Relaxed structures from a DFT study of interstitial H in amorphous InGaZnO4

They can include metastable forms and reference structures, such as a clean host or a free molecule. Learned potentials proposed many of the starting structures, and made any amorphous part.

A periodic cell (Ga24HIn24O96Zn24, charge +1), relaxed in r2SCAN:
169
Lattice="12.9318 0 0 0 12.9318 0 0 0 12.9318" pbc="T T T"
O 10.574 7.855 0.03
O 11.145 1.652 0.131
H 5.63 4.397 0.217
Zn 2.687 9.654 0.235
O 8.011 1.531 0.314
O 0.103 6.171 0.329
O 4.438 8.727 0.265
Zn 11.061 6.047 0.369
In 6.407 7.211 0.373
O 1.735 11.647 0.495
O 2.468 1.409 0.628
O 7.84 5.666 0.698
Ga 3.221 5.46 0.827
O 5.135 1.063 0.862
Ga 1.492 2.978 0.868
O 0.996 9.091 0.895
Ga 0.131 10.752 1.026
In 5.598 10.267 1.088
O 4.998 5.668 1.238
In 11.078 3.276 1.555
Ga 0.576 7.46 1.566
Ga 8.657 11.549 1.573
Zn 10.464 8.61 1.78
Zn 2.583 12.738 1.848
O 6.802 8.703 1.864
O 6.827 11.872 1.86
O 0.091 2.675 2.018
O 8.985 3.382 1.98
O 2.393 4.175 1.995
O 10.875 5.337 2.227
O 4.053 11.314 2.289
O 2.028 6.598 2.359
O 9.549 10.18 2.402
O 9.606 12.886 2.446
In 8.743 5.462 2.565
In 8.361 1.54 2.682
O 12.233 8.041 2.807
O 12.561 11.027 2.752
In 5.261 0.15 2.925
Zn 5.336 5.362 3.076
O 9.403 7.445 3.109
O 6.427 1.826 3.249
O 3.076 0.767 3.403
Ga 1.495 4.923 3.442
In 8.008 8.964 3.538
Zn 10.843 11.68 3.461
O 2.366 9.081 3.673
O 11.149 2.734 3.837
O 7.123 5.034 3.829
Ga 2.92 7.377 3.82
Zn 0.371 9.565 3.804
Ga 0.005 2.317 3.862
Ga 3.636 10.445 3.903
Zn 3.266 2.604 3.98
In 11.18 6.548 3.986
O 4.687 6.979 3.984
O 4.544 3.952 4.263
O 5.254 9.726 4.33
O 1.492 3.279 4.383
O 12.859 5.387 4.376
O 0.258 0.682 4.62
In 6.449 3.167 4.84
O 9.493 5.163 4.947
O 2.362 5.898 4.901
Ga 1.992 0.21 5.044
O 8.534 2.257 4.98
O 8.191 10.351 5.002
O 2.578 11.414 5.024
O 5.385 12.504 4.965
Ga 10.039 3.334 5.14
O 7.239 7.596 5.228
Ga 5.423 8.195 5.342
O 10.696 11.954 5.346
Ga 7.661 5.782 5.569
Zn 6.45 11.011 5.578
Zn 4.226 5.534 5.726
O 0.265 9.493 5.703
O 3.078 1.483 5.897
Ga 0.862 5.411 6.019
O 11.315 7.08 6.018
Zn 12.128 12.824 6.246
O 6.18 4.851 6.307
Ga 9.397 11.084 6.373
Zn 8.106 1.193 6.578
O 4.324 7.376 6.571
Zn 1.604 10.638 6.552
In 4.841 0.586 6.666
O 6.3 2.128 6.709
Ga 12.643 8.143 6.744
O 7.798 12.192 6.783
O 10.564 3.531 6.885
O 0.593 3.84 6.929
O 5.999 9.478 6.909
O 1.058 12.545 6.914
O 9.626 9.348 7.128
In 10.376 5.62 7.162
In 7.841 8.428 7.208
In 2.333 2.768 7.331
O 3.416 4.581 7.286
O 8.414 6.213 7.302
O 0.824 6.687 7.323
In 5.318 3.758 7.959
O 2.538 9.951 8.032
O 11.828 0.986 8.084
In 4.276 8.819 8.08
O 10.248 11.609 8.082
In 12.134 3.142 8.33
O 4.146 1.992 8.355
O 5.173 12.429 8.408
O 12.357 8.628 8.482
O 8.599 1.133 8.588
Zn 2.777 5.813 8.73
Zn 10.735 9.782 8.717
In 7.209 12.311 8.819
In 0.827 0.075 8.947
Ga 10.286 0.297 8.905
O 11.387 5.211 8.948
O 1.294 2.247 9.093
O 7.229 7.811 9.091
Zn 12.728 6.614 9.153
Zn 7.804 5.968 9.265
O 3.029 7.565 9.365
O 6.658 4.285 9.496
In 1.27 9.353 9.592
Ga 4.483 0.758 9.738
O 0.153 11.162 9.678
Zn 7.602 2.32 9.865
O 3.966 4.466 9.854
O 5.083 9.368 10.013
O 7.714 10.728 9.961
O 1.231 5.314 10.138
O 3.007 12.444 10.098
O 11.355 2.92 10.25
Ga 6.886 9.117 10.335
O 6.344 0.86 10.441
O 9.268 6.011 10.521
O 10.226 9.333 10.569
In 2.264 3.464 10.675
Ga 10.232 4.411 10.699
O 10.284 12.745 10.713
O 0.205 7.816 10.838
Zn 4.114 10.911 10.756
Ga 5.433 4.792 10.884
O 8.752 3.252 10.971
O 0.23 0.571 11.112
Zn 9.265 10.898 11.146
Zn 12.013 11.842 11.135
O 3.654 1.748 11.174
In 3.944 7.883 11.232
O 2.619 9.676 11.224
O 5.559 6.511 11.434
Zn 9.229 7.717 11.443
Ga 12.207 2.116 11.656
Ga 1.031 6.374 11.666
Zn 11.762 8.899 11.745
In 2.131 0.161 11.88
O 7.515 8.527 11.956
O 0.699 3.197 12.142
O 5.292 11.434 12.243
Zn 9.624 0.699 12.427
O 5.897 3.739 12.435
O 2.669 6.637 12.441
In 6.592 0.099 12.562
O 3.241 3.882 12.638
O 10.519 4.383 12.583
O 11.839 10.674 12.629
O 8.589 11.859 12.684
Ga 4.204 2.3 12.884
In 8.181 3.682 12.894

A periodic cell (Ga24HIn24O96Zn24, charge +1), relaxed in HSE06:
169
Lattice="12.9318 0 0 0 12.9318 0 0 0 12.9318" pbc="T T T"
O 10.581 7.833 0.004
O 11.114 1.671 0.102
In 8.073 3.622 0.068
H 5.581 4.401 0.221
Zn 2.708 9.632 0.21
O 0.119 6.22 0.296
O 4.466 8.713 0.254
O 7.966 1.493 0.389
Zn 11.099 6.04 0.405
In 6.411 7.195 0.375
O 1.749 11.662 0.464
O 2.427 1.413 0.602
O 7.807 5.628 0.739
Ga 3.21 5.454 0.811
O 5.083 1.04 0.868
Ga 1.453 2.978 0.862
O 1.038 9.111 0.927
Ga 0.163 10.762 1.008
In 5.598 10.239 1.133
O 4.979 5.659 1.237
In 11.044 3.255 1.569
Ga 0.598 7.476 1.558
Ga 8.641 11.555 1.579
Zn 10.454 8.608 1.748
Zn 2.63 12.751 1.81
O 6.802 8.679 1.876
O 6.818 11.852 1.894
O 0.051 2.64 1.996
O 8.966 3.358 2.027
O 2.326 4.203 1.962
O 10.874 5.322 2.251
O 4.055 11.302 2.313
O 2.022 6.612 2.376
O 9.535 10.173 2.378
O 9.594 12.883 2.45
In 8.752 5.455 2.58
In 8.364 1.521 2.746
O 12.565 11.033 2.722
O 12.232 8.046 2.775
In 5.266 0.131 2.951
Zn 5.336 5.368 3.075
O 9.406 7.441 3.088
O 6.428 1.799 3.272
O 3.092 0.768 3.398
Ga 1.483 4.934 3.443
Zn 10.846 11.671 3.432
In 8.026 8.953 3.533
O 2.367 9.075 3.717
Ga 12.926 2.3 3.837
O 11.14 2.72 3.837
O 7.124 5.027 3.829
Ga 2.922 7.371 3.833
Zn 0.371 9.575 3.788
Ga 3.624 10.445 3.928
Zn 3.253 2.608 3.997
In 11.196 6.571 3.961
O 4.686 6.979 3.986
O 1.471 3.273 4.339
O 4.55 3.944 4.256
O 12.864 5.416 4.387
O 5.236 9.724 4.353
O 0.266 0.673 4.598
In 6.443 3.169 4.832
O 9.489 5.167 4.926
O 2.376 5.879 4.896
Ga 1.997 0.221 5.018
O 8.531 2.256 4.986
O 8.184 10.343 4.985
O 5.389 12.502 4.984
Ga 10.033 3.34 5.13
O 2.591 11.435 5.05
O 7.243 7.591 5.225
Ga 5.43 8.188 5.34
O 10.671 11.953 5.314
Ga 7.661 5.777 5.561
Zn 6.448 10.993 5.584
Zn 4.236 5.529 5.735
O 0.234 9.563 5.684
O 3.059 1.482 5.912
Ga 0.874 5.435 6.022
O 11.286 7.16 5.961
Zn 12.117 12.789 6.204
O 6.2 4.83 6.309
Ga 9.391 11.086 6.357
Zn 8.078 1.185 6.582
O 4.345 7.369 6.57
Zn 1.595 10.661 6.567
In 4.825 0.589 6.666
O 6.282 2.122 6.688
Ga 12.626 8.197 6.708
O 7.811 12.18 6.796
O 10.561 3.562 6.857
O 0.636 3.863 6.93
O 6.006 9.456 6.922
O 1.006 12.557 6.928
In 10.398 5.664 7.091
O 9.588 9.376 7.143
O 0.829 6.768 7.248
In 7.838 8.413 7.205
O 3.459 4.558 7.3
O 8.432 6.212 7.277
In 2.345 2.773 7.355
In 5.34 3.73 7.956
O 2.54 9.919 8.019
O 10.312 11.636 8.04
O 11.78 1.07 8.116
In 4.277 8.804 8.078
In 12.114 3.24 8.314
O 4.155 1.981 8.359
O 12.384 8.706 8.448
O 5.19 12.447 8.389
O 8.564 1.116 8.608
Zn 10.725 9.793 8.706
O 11.501 5.299 8.771
Zn 2.854 5.777 8.77
In 7.194 12.289 8.819
In 0.696 0.158 8.918
Ga 10.261 0.301 8.899
O 1.289 2.266 9.094
Zn 12.792 6.674 9.09
O 7.3 7.796 9.099
Zn 7.842 5.939 9.226
O 3.107 7.532 9.358
O 6.675 4.25 9.497
In 1.277 9.421 9.591
O 0.205 11.234 9.718
Ga 4.485 0.747 9.752
Zn 7.58 2.292 9.903
O 3.992 4.427 9.868
O 5.115 9.34 10.007
O 7.712 10.72 9.957
O 1.278 5.324 10.136
O 3.109 12.405 10.179
O 11.347 3.029 10.259
Ga 6.912 9.092 10.334
O 6.321 0.831 10.479
O 9.309 5.944 10.489
O 10.221 9.333 10.56
In 2.261 3.471 10.688
O 10.268 12.746 10.704
Ga 10.133 4.337 10.844
O 0.237 7.846 10.796
Zn 4.173 10.873 10.806
Ga 5.452 4.771 10.886
O 0.208 0.62 11.105
O 8.698 3.163 11.104
O 3.619 1.764 11.164
In 3.974 7.863 11.223
O 2.648 9.638 11.208
Zn 9.251 10.897 11.152
Zn 12.004 11.876 11.152
O 5.572 6.484 11.442
Zn 9.248 7.678 11.414
Ga 12.188 2.161 11.648
Ga 1.051 6.407 11.636
Zn 11.76 8.893 11.723
In 2.104 0.162 11.843
O 7.535 8.472 11.944
O 0.682 3.225 12.137
O 5.349 11.378 12.296
Zn 9.587 0.71 12.434
O 2.677 6.647 12.438
O 5.871 3.737 12.459
In 6.565 0.081 12.601
O 3.234 3.876 12.641
O 11.879 10.663 12.61
O 10.49 4.377 12.669
O 8.584 11.863 12.695
Ga 4.153 2.275 12.883

A periodic cell (Ga24HIn24O96Zn24, charge -1), relaxed in r2SCAN:
169
Lattice="12.9318 0 0 0 12.9318 0 0 0 12.9318" pbc="T T T"
O 10.572 7.888 0.029
O 11.256 1.604 0.135
Zn 2.581 9.721 0.237
Zn 10.977 6.051 0.297
O 0.025 6.154 0.308
O 4.295 8.811 0.329
In 6.43 7.205 0.38
O 1.717 11.589 0.529
O 7.91 5.69 0.561
O 5.425 1.199 0.73
Ga 3.368 5.394 0.748
O 2.487 1.307 0.815
O 0.883 9.049 0.836
Ga 1.638 2.93 0.943
Ga 0.093 10.742 1.032
In 5.452 10.306 1.173
O 5.002 5.871 1.34
In 11.121 3.295 1.446
Ga 0.476 7.437 1.555
Ga 8.598 11.542 1.613
O 8.973 3.238 1.733
Zn 10.425 8.591 1.793
O 6.737 8.732 1.846
O 6.787 11.823 1.865
O 2.427 4.294 1.967
O 0.127 2.863 2.055
Zn 2.337 12.751 2.097
O 10.845 5.31 2.176
In 8.73 5.349 2.43
O 9.495 10.156 2.417
O 3.976 11.556 2.39
O 9.653 12.86 2.372
O 1.834 6.669 2.506
In 5.45 0.334 2.782
O 12.149 8.035 2.818
O 12.516 10.963 2.757
H 3.931 1.43 3.092
Zn 5.329 5.392 3.121
O 9.337 7.378 3.054
In 8.906 1.646 3.153
O 6.851 1.777 3.296
Ga 1.446 4.932 3.429
Zn 10.807 11.577 3.428
O 1.305 0.56 3.485
In 7.959 8.903 3.513
O 11.001 2.542 3.689
O 2.394 9.202 3.718
Ga 0.131 2.09 3.809
O 7.176 5.032 3.765
Ga 2.858 7.446 3.838
Zn 0.378 9.526 3.783
Zn 3.269 2.571 4.037
In 11.125 6.513 3.976
O 4.625 7.014 4.016
Ga 3.639 10.636 4
O 1.534 3.297 4.337
O 4.586 3.967 4.304
O 5.219 9.754 4.309
O 12.789 5.334 4.431
In 6.498 3.15 4.8
O 5.407 12.522 4.83
O 9.57 5.125 4.928
O 2.34 5.928 4.931
O 8.165 10.292 4.99
O 8.7 2.311 5.223
Ga 10.26 3.352 5.179
O 7.211 7.58 5.194
O 2.65 11.583 5.199
Ga 1.556 0.226 5.324
Ga 5.393 8.218 5.335
O 10.61 11.974 5.268
O 12.869 1.299 5.492
Ga 7.74 5.771 5.52
Zn 6.441 11.03 5.503
Zn 4.228 5.534 5.711
O 0.272 9.494 5.679
O 2.979 1.435 5.828
Ga 0.865 5.44 6.022
O 11.229 7.169 5.989
O 6.33 4.777 6.242
Ga 9.373 11.08 6.323
In 4.754 0.527 6.537
Zn 11.876 12.829 6.49
O 6.276 2.047 6.641
O 4.397 7.339 6.615
Zn 1.652 10.562 6.552
Zn 8.105 1.205 6.709
Ga 12.583 8.181 6.727
O 7.805 12.176 6.775
O 10.776 3.615 6.885
O 5.986 9.504 6.882
O 0.921 12.363 7.009
O 0.734 3.976 7.091
In 10.435 5.671 7.192
O 8.483 6.286 7.242
In 7.83 8.438 7.159
O 9.584 9.421 7.183
In 2.395 2.79 7.306
O 3.549 4.565 7.292
O 0.747 6.745 7.293
In 5.444 3.714 7.906
O 10.466 11.676 7.923
O 2.565 9.883 8.042
In 4.315 8.775 8.117
O 11.857 0.997 8.286
O 4.172 1.983 8.296
O 5.056 12.365 8.277
In 12.248 3.111 8.363
O 12.344 8.66 8.473
O 8.624 1.004 8.684
Zn 10.776 9.847 8.713
Zn 2.92 5.738 8.802
In 7.081 12.247 8.76
In 0.889 0.043 9.026
Ga 10.316 0.234 8.974
O 11.438 5.199 8.969
O 1.372 2.206 9.088
Zn 12.821 6.582 9.141
O 7.253 7.894 9.069
O 6.504 4.751 9.295
Zn 7.902 6.051 9.263
O 3.057 7.517 9.389
In 1.256 9.321 9.57
Ga 4.435 0.728 9.663
O 0.162 11.126 9.705
O 3.933 4.431 9.924
O 5.073 9.388 10.043
O 7.691 10.784 10.017
O 2.97 12.446 10.12
Zn 7.874 1.998 10.248
O 1.228 5.277 10.167
O 6.271 0.703 10.306
O 11.438 2.943 10.292
Ga 6.883 9.143 10.345
O 9.446 6.225 10.412
O 8.661 3.675 10.553
Ga 10.317 4.529 10.558
O 10.268 9.395 10.559
In 2.305 3.414 10.718
O 10.358 12.633 10.74
Ga 5.476 4.875 10.829
O 0.214 7.79 10.832
Zn 4.061 10.903 10.772
O 0.341 0.547 11.172
O 3.721 1.706 11.193
O 2.574 9.659 11.209
Zn 9.277 10.902 11.179
Zn 12.12 11.828 11.194
In 3.891 7.907 11.293
Zn 9.24 7.81 11.431
O 5.499 6.575 11.495
Ga 12.311 2.104 11.656
Ga 1.014 6.331 11.688
Zn 11.79 8.903 11.747
In 2.268 0.198 12.017
O 6.074 3.59 12.019
O 7.518 8.565 11.964
O 8.116 1.567 12.232
O 0.806 3.151 12.206
O 5.194 11.452 12.288
In 6.64 0.017 12.402
Zn 9.765 0.603 12.469
O 10.49 4.382 12.475
O 2.646 6.595 12.477
Ga 4.686 2.499 12.641
In 8.175 3.725 12.635
O 3.365 3.801 12.676
O 11.773 10.683 12.664
O 8.591 11.855 12.73

A periodic cell (Ga24HIn24O96Zn24, charge -1), relaxed in HSE06:
169
Lattice="12.9318 0 0 0 12.9318 0 0 0 12.9318" pbc="T T T"
O 10.565 7.883 0.027
O 11.24 1.622 0.111
Zn 2.583 9.725 0.222
Zn 10.999 6.049 0.307
O 0.035 6.196 0.302
O 4.306 8.83 0.311
In 6.426 7.198 0.379
O 1.723 11.608 0.512
O 7.891 5.677 0.569
O 5.428 1.193 0.733
Ga 3.37 5.392 0.738
O 2.495 1.32 0.797
Ga 1.625 2.928 0.946
O 0.908 9.068 0.88
Ga 0.111 10.755 1.034
In 5.464 10.302 1.172
O 4.988 5.886 1.35
In 11.106 3.29 1.444
Ga 0.483 7.452 1.568
Ga 8.589 11.549 1.619
O 8.967 3.237 1.724
Zn 10.417 8.586 1.793
O 2.375 4.323 1.938
O 6.73 8.722 1.85
O 6.783 11.809 1.887
O 0.102 2.814 2.03
Zn 2.375 12.761 2.077
O 10.835 5.303 2.181
In 8.728 5.348 2.419
O 9.479 10.155 2.406
O 3.987 11.54 2.4
O 9.633 12.866 2.382
O 1.817 6.681 2.538
In 5.466 0.325 2.796
O 12.138 8.03 2.817
O 12.515 10.972 2.752
H 3.953 1.416 3.097
Zn 5.334 5.401 3.126
O 9.33 7.371 3.056
In 8.908 1.658 3.152
O 6.861 1.768 3.309
Ga 1.439 4.945 3.433
Zn 10.799 11.582 3.42
O 1.367 0.582 3.478
In 7.96 8.897 3.507
O 10.981 2.55 3.675
O 2.388 9.193 3.747
Ga 0.142 2.072 3.782
O 7.186 5.03 3.757
Zn 0.368 9.533 3.789
Ga 2.851 7.443 3.862
In 11.12 6.513 3.972
O 4.612 7.004 4.042
Ga 3.627 10.63 4.005
Zn 3.263 2.569 4.058
O 1.518 3.299 4.306
O 4.594 3.962 4.302
O 5.195 9.747 4.339
O 12.782 5.339 4.433
In 6.502 3.155 4.786
O 5.407 12.526 4.844
O 9.568 5.128 4.927
O 2.328 5.917 4.943
O 8.152 10.28 4.979
O 8.708 2.309 5.221
Ga 10.256 3.357 5.168
O 7.209 7.576 5.196
O 2.637 11.584 5.195
Ga 1.565 0.233 5.32
O 10.601 11.949 5.266
O 12.854 1.249 5.437
Ga 5.394 8.212 5.351
Ga 7.75 5.772 5.511
Zn 6.43 11.015 5.505
Zn 4.217 5.533 5.716
O 0.263 9.492 5.685
O 2.977 1.445 5.858
Ga 0.852 5.413 6.023
O 11.22 7.173 5.98
O 6.354 4.765 6.231
Ga 9.36 11.07 6.314
In 4.761 0.541 6.535
Zn 11.876 12.806 6.484
O 6.275 2.054 6.622
O 4.4 7.337 6.626
Zn 1.641 10.573 6.557
Zn 8.095 1.196 6.698
Ga 12.578 8.175 6.724
O 7.806 12.167 6.782
O 10.805 3.637 6.858
O 5.984 9.484 6.895
O 0.928 12.385 7.019
O 0.755 3.945 7.089
In 10.437 5.677 7.178
O 8.491 6.283 7.234
In 7.822 8.426 7.16
O 9.554 9.426 7.188
O 3.577 4.556 7.307
O 0.712 6.722 7.281
In 2.427 2.792 7.353
In 5.472 3.714 7.885
O 10.478 11.675 7.912
O 2.551 9.849 8.032
In 4.306 8.768 8.12
O 11.85 1.013 8.286
O 4.205 1.998 8.308
O 5.066 12.39 8.265
In 12.244 3.123 8.354
O 12.352 8.672 8.464
O 8.621 0.99 8.683
Zn 10.762 9.834 8.705
Zn 2.941 5.733 8.822
In 7.076 12.244 8.758
In 0.872 0.065 9.023
Ga 10.315 0.226 8.961
O 11.425 5.212 8.952
O 1.387 2.204 9.102
Zn 12.822 6.581 9.142
O 7.265 7.893 9.067
O 6.496 4.735 9.298
Zn 7.896 6.045 9.255
O 3.088 7.509 9.396
In 1.252 9.344 9.573
Ga 4.442 0.735 9.67
O 0.188 11.15 9.711
O 3.92 4.432 9.951
O 5.076 9.383 10.034
O 7.68 10.781 10.003
O 2.996 12.451 10.143
O 1.229 5.288 10.182
O 6.271 0.686 10.311
Zn 7.881 1.984 10.252
O 11.46 2.974 10.284
Ga 6.881 9.138 10.338
O 9.437 6.214 10.414
O 8.667 3.663 10.567
Ga 10.312 4.532 10.563
O 10.258 9.403 10.561
In 2.306 3.422 10.738
O 10.355 12.631 10.729
Ga 5.471 4.864 10.834
O 0.221 7.81 10.823
Zn 4.077 10.897 10.795
O 0.339 0.563 11.168
O 3.722 1.716 11.195
O 2.582 9.649 11.198
Zn 9.257 10.912 11.171
Zn 12.121 11.839 11.191
In 3.903 7.907 11.292
Zn 9.236 7.806 11.428
O 5.491 6.561 11.506
Ga 12.309 2.12 11.65
Ga 1.026 6.362 11.684
Zn 11.774 8.906 11.747
In 2.257 0.219 12.005
O 6.072 3.588 12.027
O 7.505 8.549 11.954
O 8.104 1.567 12.233
O 0.812 3.148 12.205
O 5.23 11.44 12.298
In 6.636 0.024 12.404
Zn 9.755 0.606 12.456
O 10.493 4.388 12.478
O 2.654 6.604 12.477
Ga 4.686 2.492 12.646
In 8.169 3.723 12.633
O 3.376 3.799 12.688
O 11.807 10.684 12.659
O 8.581 11.863 12.738

A periodic cell (Ga24HIn24O96Zn24, charge -1), relaxed in r2SCAN:
169
Lattice="12.9318 0 0 0 12.9318 0 0 0 12.9318" pbc="T T T"
O 10.539 7.89 0.009
In 7.836 3.58 0.081
O 11.229 1.682 0.161
O 0.101 6.318 0.247
Zn 11.094 6.104 0.346
O 4.474 8.739 0.261
Zn 2.786 9.82 0.31
O 7.992 1.451 0.419
In 6.398 7.196 0.374
O 2.391 1.586 0.642
O 1.676 11.812 0.593
Ga 1.593 3.249 0.735
O 7.821 5.631 0.658
O 5.061 1.073 0.822
Ga 3.282 5.539 0.882
O 1.11 9.186 0.975
Ga 0.147 10.787 1.045
In 5.644 10.243 1.116
O 4.987 5.89 1.353
In 11.074 3.367 1.504
Ga 0.612 7.531 1.524
Ga 8.668 11.557 1.583
Zn 10.429 8.625 1.766
O 6.834 11.882 1.845
O 0.195 3.626 1.911
O 6.846 8.687 1.871
Zn 1.826 0.28 1.998
O 8.947 3.375 1.967
O 2.707 4.122 2.111
O 10.798 5.412 2.192
H 0.28 1.005 2.32
O 1.948 6.504 2.3
O 4.077 11.166 2.266
O 9.538 10.184 2.439
In 8.709 5.474 2.534
O 9.629 12.872 2.474
In 8.357 1.509 2.717
O 12.228 8.072 2.751
O 12.556 11.043 2.774
In 5.089 0.117 2.851
Zn 5.309 5.302 3.103
O 9.371 7.461 3.111
Ga 1.231 4.699 3.233
O 6.399 1.729 3.261
O 3.03 0.747 3.408
Zn 10.844 11.672 3.512
In 7.991 8.965 3.57
Ga 0.023 2.013 3.655
O 11.191 2.619 3.654
O 2.349 8.949 3.716
Zn 3.219 2.681 3.758
O 7.125 4.998 3.825
Ga 2.845 7.21 3.802
Zn 0.398 9.567 3.79
In 11.175 6.584 3.939
Ga 3.602 10.355 3.863
O 4.631 6.901 4.068
O 1.389 3.103 4.254
O 4.577 3.879 4.3
O 12.793 5.369 4.372
O 5.218 9.659 4.384
O 0.244 0.626 4.848
In 6.46 3.099 4.833
O 2.34 5.726 4.831
O 8.588 2.221 4.948
O 9.527 5.109 4.901
O 5.344 12.469 4.942
Ga 10.132 3.278 5.013
O 2.53 11.348 4.976
Ga 2.011 0.17 5.115
O 8.157 10.325 5.061
O 7.221 7.556 5.236
Ga 5.387 8.125 5.376
O 10.682 11.949 5.397
Ga 7.671 5.737 5.556
Zn 6.396 10.982 5.57
Zn 4.202 5.471 5.7
O 0.226 9.534 5.686
O 3.108 1.417 5.941
Ga 0.876 5.387 5.947
O 11.239 7.159 5.955
O 6.218 4.799 6.308
Ga 9.374 11.103 6.418
Zn 12.133 12.779 6.362
Zn 8.164 1.215 6.609
Zn 1.613 10.593 6.558
In 4.884 0.56 6.667
O 6.349 2.095 6.72
O 4.369 7.295 6.67
Ga 12.608 8.155 6.695
O 10.638 3.462 6.763
O 7.797 12.218 6.814
O 0.653 3.84 6.899
O 6.007 9.457 6.938
In 10.421 5.572 7.039
O 1.104 12.465 7.019
O 0.824 6.723 7.2
In 7.86 8.411 7.185
O 9.621 9.38 7.166
In 2.366 2.754 7.297
O 3.457 4.563 7.294
O 8.459 6.186 7.266
In 5.361 3.755 7.975
O 2.569 9.953 8.05
O 11.858 0.985 8.131
In 4.298 8.813 8.104
O 10.251 11.642 8.128
In 12.161 3.161 8.29
O 4.189 2.003 8.371
O 12.384 8.651 8.443
O 5.18 12.427 8.435
O 8.62 1.173 8.64
Zn 2.879 5.84 8.71
Zn 10.772 9.801 8.724
O 11.498 5.224 8.761
In 7.221 12.338 8.857
In 0.881 0.075 9.013
Ga 10.309 0.334 8.96
O 1.316 2.263 9.064
Zn 12.797 6.619 9.062
O 7.319 7.804 9.099
Zn 7.854 5.94 9.221
O 3.038 7.587 9.395
O 6.731 4.265 9.501
In 1.294 9.382 9.616
O 0.153 11.165 9.732
Ga 4.495 0.779 9.762
O 4.03 4.494 9.833
Zn 7.589 2.353 9.95
O 5.114 9.363 10.026
O 7.737 10.736 9.977
O 1.284 5.377 10.077
O 11.295 2.912 10.204
O 3.025 12.474 10.165
Ga 6.921 9.113 10.333
O 6.357 0.835 10.463
O 9.32 5.938 10.487
In 2.298 3.501 10.597
O 10.228 9.327 10.559
Ga 10.158 4.316 10.833
O 0.228 7.862 10.799
Zn 4.139 10.922 10.766
O 10.317 12.778 10.766
Ga 5.467 4.749 10.943
O 0.267 0.61 11.133
O 3.643 1.805 11.179
O 8.745 3.138 11.2
Zn 9.297 10.907 11.16
Zn 12.053 11.887 11.2
In 3.96 7.905 11.268
O 2.641 9.72 11.278
O 5.567 6.491 11.432
Zn 9.236 7.673 11.403
Ga 12.227 2.179 11.629
Ga 1.074 6.421 11.616
Zn 11.765 8.9 11.725
O 7.539 8.492 11.947
In 2.191 0.26 11.965
O 0.721 3.273 12.007
O 5.859 3.477 12.228
O 5.335 11.393 12.245
Zn 9.647 0.758 12.474
O 2.68 6.679 12.455
In 6.569 0.079 12.609
O 3.192 3.991 12.619
O 10.779 4.409 12.553
O 11.857 10.656 12.646
O 8.64 11.861 12.698
Ga 4.34 2.461 12.821
